Relaxed structures: P63/mmc Co(0001) on P-3m1 BaMg2P2(10-11)

7 cells of Co(0001) on 1 of BaMg2P2(10-11), with [1-100] along [1-210]; the film is strained by +1.8% and −1.9% in the plane and +0.1% along its normal. The learned potential PET-MAD placed the film on the substrate, for up to three pairs of terminations. DFT then relaxed up to 6 Å on each side of the interface, with the rest of the substrate held and the rest of the film rigid, and the same atoms of each slab alone.

The interface (Ba7Co42Mg14P14), relaxed in r2SCAN+rVV10:
77
Lattice="4.35 0 0 -2.175 8.4632 0 0 0 46.08" pbc="T T F"
Mg 0 3.185 6.629
P 2.177 4.409 7.023
Ba 0.003 6.896 7.131
P 0 0.82 7.472
Mg 2.176 1.991 8.296
Mg 2.175 4.851 9.61
P 0 6.1 10.364
Ba 0 0.071 10.615
P 2.174 2.526 10.829
Mg 0 3.758 11.573
Mg 0 6.539 12.995
P 2.175 7.778 13.782
Ba 2.175 1.756 13.971
P 0 4.196 14.16
Mg 2.175 5.435 14.947
Mg 2.175 8.216 16.369
P 2.175 0.991 17.156
Ba 0 3.432 17.345
P 2.175 5.873 17.534
Mg 0 7.112 18.32
Mg 2.175 1.43 19.742
P 0 2.668 20.529
Ba 2.175 5.109 20.718
P 0 7.55 20.907
Mg 0 0.326 21.694
Mg 0 3.107 23.116
P 2.181 4.299 23.973
Ba 0.01 6.702 24.066
P 0.007 0.731 24.166
Mg 2.184 1.877 24.955
Mg 2.188 4.632 26.604
Ba -2.031 8.043 27.054
Mg 0.003 3.034 27.353
P 0.035 5.64 27.488
P 2.179 1.893 27.57
Co 2.891 0.698 29.511
Co 0.767 1.882 29.54
Co 2.887 3.105 29.502
Co 0.752 4.372 29.487
Co -1.404 5.535 29.45
Co 0.713 6.754 29.502
Co -1.452 7.941 29.739
Co -0.661 4.304 31.428
Co 1.54 5.531 31.438
Co 1.52 0.718 31.518
Co 3.697 1.905 31.455
Co 1.505 3.13 31.453
Co -0.653 6.695 31.5
Co 1.457 7.947 31.516
Co 2.913 0.699 33.536
Co 0.726 1.907 33.525
Co 2.901 3.109 33.509
Co 0.721 4.325 33.504
Co 2.898 5.522 33.518
Co 0.734 6.732 33.526
Co -1.44 7.944 33.522
Co 1.496 0.694 35.484
Co 3.671 1.903 35.484
Co 1.496 3.112 35.484
Co -0.679 4.322 35.484
Co 1.496 5.53 35.484
Co -0.679 6.74 35.484
Co 1.496 7.949 35.484
Co 2.946 0.694 37.487
Co 0.771 1.903 37.487
Co 2.946 3.112 37.487
Co 0.771 4.322 37.487
Co -1.404 5.53 37.487
Co 0.771 6.74 37.487
Co -1.404 7.949 37.487
Co 1.496 0.694 39.489
Co 3.671 1.903 39.489
Co 1.496 3.112 39.489
Co -0.679 4.322 39.489
Co 1.496 5.53 39.489
Co -0.679 6.74 39.489
Co 1.496 7.949 39.489

The strained slab of P63/mmc Co(0001) alone (Co42), relaxed in r2SCAN+rVV10:
42
Lattice="4.35 0 0 -2.175 8.4632 0 0 0 23.04" pbc="T T F"
Co 2.919 0.682 6.561
Co 0.744 1.891 6.561
Co 2.919 3.1 6.561
Co 0.744 4.309 6.561
Co 2.919 5.518 6.561
Co 0.744 6.727 6.561
Co -1.431 7.936 6.561
Co 1.509 0.682 8.487
Co 3.684 1.891 8.487
Co 1.509 3.1 8.487
Co -0.666 4.309 8.487
Co 1.509 5.518 8.487
Co -0.666 6.727 8.487
Co 1.509 7.936 8.487
Co 2.909 0.687 10.549
Co 0.734 1.896 10.549
Co 2.909 3.105 10.549
Co 0.734 4.314 10.549
Co 2.909 5.523 10.549
Co 0.734 6.732 10.549
Co -1.441 7.941 10.549
Co 1.487 0.683 12.521
Co 3.662 1.892 12.521
Co 1.487 3.101 12.521
Co -0.688 4.31 12.521
Co 1.487 5.519 12.521
Co -0.688 6.728 12.521
Co 1.487 7.937 12.521
Co 2.937 0.683 14.524
Co 0.762 1.892 14.524
Co 2.937 3.101 14.524
Co 0.762 4.31 14.524
Co -1.413 5.519 14.524
Co 0.762 6.728 14.524
Co -1.413 7.937 14.524
Co 1.487 0.683 16.527
Co 3.662 1.892 16.527
Co 1.487 3.101 16.527
Co -0.688 4.31 16.527
Co 1.487 5.519 16.527
Co -0.688 6.728 16.527
Co 1.487 7.937 16.527
